Relaxed surfaces of InAs6Si18 (P-31m)

Miller indices refer to the conventional cell with roughly a = 6.5 Å, c = 15.5 Å. A slab's termination, or an adsorbate's site, needn't be the most stable one. Unless it was free, the lattice is the bulk crystal's, which may come from another functional.

A (0001) slab (12 As, 2 In and 36 Si atoms), relaxed in r2SCAN:
50
Lattice="6.551 0 0 0 11.3466 0 0 0 29.7603" pbc="T T F"
In 0.031 0 7.301
As 2.17 3.783 9.489
As 5.46 5.673 9.472
As 2.17 7.564 9.489
As 2.168 0 9.571
As 5.487 1.875 9.552
As 5.487 9.472 9.552
Si 4.346 3.822 10.53
Si 1.082 5.673 10.536
Si 4.346 7.525 10.53
Si 4.398 0 10.583
Si 1.109 1.915 10.588
Si 1.109 9.432 10.588
Si 4.367 0 12.919
Si 1.096 1.893 12.921
Si 4.367 3.782 12.875
Si 1.092 5.673 12.88
Si 4.367 7.564 12.875
Si 1.096 9.454 12.921
Si 0.001 0 13.714
Si 3.283 1.897 13.709
Si 6.545 3.787 13.693
Si 3.277 5.673 13.681
Si 6.545 7.56 13.693
Si 3.283 9.45 13.709
Si 3.274 5.673 16.046
Si 6.55 0 16.08
Si 3.281 1.886 16.067
Si 6.543 3.777 16.052
Si 6.543 7.57 16.052
Si 3.281 9.46 16.067
Si 2.18 3.781 16.839
Si 5.46 5.673 16.842
Si 2.18 7.566 16.839
Si 2.184 0 16.88
Si 5.46 1.891 16.885
Si 5.46 9.456 16.885
Si 2.193 0 19.224
Si 5.48 1.851 19.231
Si 2.166 3.758 19.172
Si 5.429 5.673 19.177
Si 2.166 7.588 19.172
Si 5.48 9.495 19.231
As 4.34 3.798 20.208
As 1.108 5.673 20.189
As 4.34 7.548 20.208
As 4.367 0 20.289
As 1.106 1.891 20.272
As 1.106 9.456 20.272
In 3.244 5.673 22.459

A (2-1-11) slab (24 As, 4 In and 72 Si atoms), relaxed in r2SCAN with the first 32 atoms held:
100
Lattice="11.3466 0 0 5.6733 15.7644 0 0 0 26.8374" pbc="T T F"
As 3.782 1.838 11.235
As 7.565 1.838 11.235
As 11.347 1.838 11.236
In 11.347 15.084 11.817
As 5.673 12.566 12.398
As 9.455 12.566 12.398
As 13.238 12.566 12.398
Si 3.786 9.029 12.765
Si 7.56 9.029 12.765
Si 11.347 9.031 12.759
Si 5.673 5.71 13.174
Si 9.456 5.705 13.173
Si 13.238 5.705 13.173
Si 11.347 11.323 13.229
Si 7.547 11.317 13.259
Si 15.147 11.317 13.259
Si 3.8 2.406 13.578
Si 7.547 2.406 13.578
Si 11.347 2.4 13.608
Si 5.673 8.013 13.663
Si 9.456 8.018 13.664
Si 13.238 8.018 13.664
Si 3.786 4.693 14.072
Si 7.56 4.693 14.072
Si 11.347 4.692 14.079
As 1.891 1.157 14.439
As 5.673 1.157 14.44
As 9.455 1.157 14.439
In 5.673 14.403 15.021
As 7.565 11.885 15.602
As 11.347 11.885 15.602
As 15.129 11.885 15.602
Si 5.673 8.486 7.18
Si 9.454 8.561 7.225
Si 13.24 8.561 7.225
Si 3.765 7.201 7.512
Si 7.582 7.201 7.512
Si 11.347 7.237 7.522
As 1.877 3.443 7.949
As 9.469 3.443 7.949
Si 3.77 4.949 7.947
Si 7.576 4.949 7.947
Si 11.347 4.976 7.947
As 5.673 3.446 7.953
As 7.495 12.909 8.981
As 15.198 12.909 8.981
As 11.347 13.306 9.342
Si 5.673 9.441 9.385
Si 9.458 9.633 9.414
Si 13.236 9.633 9.414
Si 5.673 11.726 9.942
Si 3.767 6.334 9.969
Si 7.58 6.334 9.969
Si 11.347 6.372 9.964
Si 9.463 12.001 10.015
Si 13.23 12.001 10.015
In 5.673 14.689 10.261
Si 1.888 3.139 10.384
Si 5.673 3.138 10.397
Si 9.458 3.139 10.384
Si 3.754 8.671 10.446
Si 7.593 8.671 10.446
Si 11.347 8.715 10.434
Si 5.673 5.402 10.922
Si 9.473 5.393 10.924
Si 13.22 5.393 10.924
Si 5.673 8.321 15.915
Si 9.473 8.329 15.913
Si 13.22 8.329 15.913
Si 11.347 5.008 16.403
Si 3.754 5.052 16.392
Si 7.593 5.052 16.392
Si 5.673 10.585 16.44
Si 9.458 10.584 16.453
Si 13.235 10.584 16.453
In 11.347 14.798 16.577
Si 1.883 1.721 16.822
Si 9.463 1.721 16.822
Si 5.673 1.997 16.895
Si 3.767 7.388 16.869
Si 7.58 7.388 16.869
Si 11.347 7.351 16.874
Si 1.889 4.089 17.424
Si 9.458 4.089 17.424
As 11.347 0.417 17.495
Si 5.673 4.281 17.452
As 3.851 0.814 17.856
As 7.495 0.814 17.856
Si 11.347 8.746 18.89
Si 3.77 8.773 18.891
Si 7.576 8.773 18.891
As 5.673 10.276 18.885
As 9.469 10.28 18.889
As 13.224 10.28 18.889
Si 3.765 6.522 19.326
Si 7.582 6.522 19.326
Si 11.347 6.485 19.315
Si 1.893 5.162 19.612
Si 9.454 5.162 19.612
Si 5.673 5.237 19.657

A (11-21) slab (24 As, 4 In and 72 Si atoms), relaxed in r2SCAN with the first 38 atoms held:
100
Lattice="11.3466 0 0 -5.6733 15.7644 0 0 0 27.2513" pbc="T T F"
Si 0 13.583 11.639
Si -3.8 13.59 11.669
Si 3.8 13.59 11.669
Si -1.887 7.188 11.9
Si 1.887 7.188 11.9
Si 5.673 7.189 11.906
In 0 1.361 12.024
Si -3.786 11.299 12.147
Si 0 11.297 12.141
Si 3.786 11.299 12.147
Si 1.873 4.897 12.378
Si 5.673 4.903 12.408
Si 9.473 4.897 12.378
Si -1.891 10.74 13.38
Si 1.891 10.74 13.38
Si 5.673 10.735 13.381
As -3.782 15.061 13.579
As 0 15.061 13.578
As 3.782 15.061 13.579
As 0 4.106 13.673
As 3.782 4.106 13.673
As 7.565 4.106 13.673
Si -1.891 8.427 13.871
Si 1.891 8.427 13.871
Si 5.673 8.432 13.87
Si 5.673 14.264 14.843
Si -1.873 14.27 14.873
Si 1.873 14.27 14.873
Si 0 7.87 15.11
Si 3.786 7.868 15.104
Si 7.56 7.868 15.104
In 5.673 2.042 15.228
Si 5.673 11.978 15.345
Si -1.887 11.979 15.351
Si 1.887 11.979 15.351
Si 0 5.584 15.612
Si 3.8 5.578 15.582
Si 7.547 5.578 15.582
As 0 13.247 7.143
As -3.776 13.3 7.125
As 3.776 13.3 7.125
Si -1.894 8.463 7.303
Si 1.894 8.463 7.303
Si 5.673 8.492 7.306
In 5.673 0.12 8.141
Si 0 7.373 8.105
Si 3.791 7.383 8.108
Si 7.556 7.383 8.108
Si -1.92 12.63 8.39
Si 1.92 12.63 8.39
Si 5.673 12.678 8.363
Si -1.896 10.294 8.87
Si 1.896 10.294 8.87
Si 5.673 10.333 8.873
Si 0 5.493 9.409
Si 3.795 5.503 9.415
Si 7.552 5.503 9.415
As 1.893 4.125 10.049
As 9.454 4.125 10.049
As 5.673 4.123 10.073
Si 0 9.981 10.187
Si 3.785 9.985 10.191
Si 7.562 9.985 10.191
As -1.9 14.186 10.305
As 1.9 14.186 10.305
As 5.673 14.255 10.328
Si 0 7.635 10.641
Si 3.784 7.638 10.652
Si 7.563 7.638 10.652
Si -3.784 11.53 16.599
Si 0 11.532 16.61
Si 3.784 11.53 16.599
As 5.673 4.912 16.923
As 1.9 4.981 16.946
As 9.447 4.981 16.946
Si 0 9.186 17.064
Si 3.785 9.182 17.06
Si 7.562 9.182 17.06
As -1.893 15.042 17.202
As 1.893 15.042 17.202
As 5.673 15.045 17.178
Si -3.795 13.664 17.836
Si 0 13.674 17.843
Si 3.795 13.664 17.836
Si 5.673 8.835 18.378
Si -1.896 8.873 18.381
Si 1.896 8.873 18.381
Si -1.92 6.537 18.861
Si 1.92 6.537 18.861
Si 5.673 6.489 18.889
In 0 3.283 19.11
Si -3.791 11.784 19.143
Si 0 11.794 19.147
Si 3.791 11.784 19.143
Si -1.894 10.704 19.949
Si 1.894 10.704 19.949
Si 5.673 10.676 19.946
As 0 5.921 20.108
As 3.776 5.868 20.127
As 7.571 5.868 20.127

A (11-23) slab (24 As, 4 In and 72 Si atoms), relaxed in r2SCAN:
100
Lattice="11.3466 0 0 -5.6733 18.2851 0 0 0 24.441" pbc="T T F"
Si 3.783 5.136 7.135
Si 7.563 5.136 7.135
Si 0 5.129 7.174
Si 0 10.077 7.183
As -3.763 12.639 7.551
As 3.763 12.639 7.551
As 0 12.684 7.568
Si 0 2.924 7.736
Si 3.801 2.928 7.699
Si 7.546 2.928 7.699
Si 3.734 10.194 7.707
Si 7.613 10.194 7.707
In 0 15.705 7.868
As 1.904 1.691 8.516
As 5.673 1.69 8.534
As 9.443 1.691 8.516
Si 5.673 5.375 8.542
Si 1.906 5.379 8.553
Si 9.441 5.379 8.553
Si 5.673 9.411 8.715
Si -1.752 9.452 8.69
Si 1.752 9.452 8.69
Si 5.673 12.919 9.001
Si -1.888 12.88 9.055
Si 1.888 12.88 9.055
Si 5.673 7.321 9.843
Si -1.894 7.354 9.805
Si 1.894 7.354 9.805
Si 1.876 3.568 10.058
Si 5.673 3.583 10.053
Si 9.47 3.568 10.058
As -1.886 14.938 10.306
As 1.886 14.938 10.306
As 5.673 14.964 10.278
Si -1.869 11.035 10.391
Si 1.869 11.035 10.391
Si 5.673 11.085 10.36
In 0 0.028 10.826
Si 0 7.226 11.183
Si 3.768 7.248 11.226
Si 7.578 7.248 11.226
As 0 3.221 11.541
As 3.791 3.233 11.529
As 7.556 3.233 11.529
Si 3.78 11.038 11.678
Si 7.566 11.038 11.678
Si 0 11.061 11.727
Si -3.799 14.705 11.791
Si 0 14.691 11.801
Si 3.799 14.705 11.791
Si 0 5.354 12.64
Si 3.799 5.341 12.65
Si 7.547 5.341 12.65
Si 0 8.984 12.714
Si 3.78 9.007 12.763
Si 7.566 9.007 12.763
As -3.791 16.812 12.912
As 0 16.825 12.9
As 3.791 16.812 12.912
Si -3.768 12.797 13.215
Si 3.768 12.797 13.215
Si 0 12.819 13.258
In 5.673 1.733 13.615
As 1.886 5.107 14.135
As 9.46 5.107 14.135
Si -1.869 9.011 14.05
Si 1.869 9.011 14.05
Si 5.673 8.96 14.081
As 5.673 5.082 14.163
Si -1.876 16.477 14.383
Si 1.876 16.477 14.383
Si 5.673 16.463 14.388
Si -1.894 12.691 14.636
Si 1.894 12.691 14.636
Si 5.673 12.724 14.598
Si 5.673 7.126 15.44
Si -1.888 7.166 15.386
Si 1.888 7.166 15.386
Si 5.673 10.635 15.726
Si -1.752 10.594 15.751
Si 1.752 10.594 15.751
As 0 0.07 15.907
As 3.769 0.069 15.925
As 7.577 0.069 15.925
Si -1.906 14.666 15.888
Si 1.906 14.666 15.888
Si 5.673 14.67 15.899
In 0 4.34 16.573
Si 3.734 9.851 16.734
Si 7.613 9.851 16.734
Si -3.801 17.118 16.742
Si 0 17.122 16.705
Si 3.801 17.118 16.742
As 0 7.362 16.873
As 3.763 7.406 16.89
As 7.584 7.406 16.89
Si 0 9.968 17.258
Si -3.783 14.91 17.306
Si 0 14.917 17.266
Si 3.783 14.91 17.306

A (10-11) slab (12 As, 2 In and 36 Si atoms), relaxed in r2SCAN with the first 21 atoms held:
50
Lattice="6.551 0 0 3.2755 16.4308 0 0 0 26.9213" pbc="T T F"
Si 3.275 6.382 11.205
Si 5.455 7.14 11.484
Si 4.365 2.763 11.884
Si 6.551 3.515 12.165
Si 5.439 9.336 12.292
As 8.734 15.364 12.494
As 7.642 10.315 12.652
Si 4.357 16.337 12.871
Si 6.551 5.733 12.981
Si 2.186 6.488 13.255
In 3.275 12.513 13.461
Si 1.09 2.107 13.666
Si 3.275 2.862 13.94
Si 2.194 8.689 14.05
As 5.459 14.711 14.269
As 4.367 9.662 14.427
Si 7.663 15.69 14.629
Si 3.275 5.081 14.756
Si 5.461 5.833 15.037
Si 4.372 1.455 15.438
Si 6.551 2.213 15.716
As 2.23 1.236 7.279
In 6.566 15.008 7.722
Si 4.23 4.594 8.006
Si 4.059 2.316 8.24
As 5.433 0.496 8.948
Si 6.35 4.877 8.92
Si 1.147 1.242 9.345
Si 2.524 7.796 9.392
Si 6.972 6.873 9.757
Si 1.136 3.428 10.121
Si 3.372 4.133 10.234
As 5.456 16.02 10.743
Si 2.516 9.502 10.958
Si 4.365 0.559 11.088
As 4.287 11.008 11.072
As 8.817 14.024 15.85
Si 5.476 8.052 15.863
Si 4.023 15.556 15.954
As 7.65 9.053 16.17
Si 6.451 4.443 16.669
Si 2.108 5.231 16.786
Si 2.87 1.749 17.172
Si 0.771 0.808 17.542
Si 2.15 7.406 17.576
Si 3.529 3.792 17.888
As 4.394 8.235 17.992
Si 5.782 6.437 18.708
Si 5.607 4.139 18.906
As 7.661 7.335 19.643
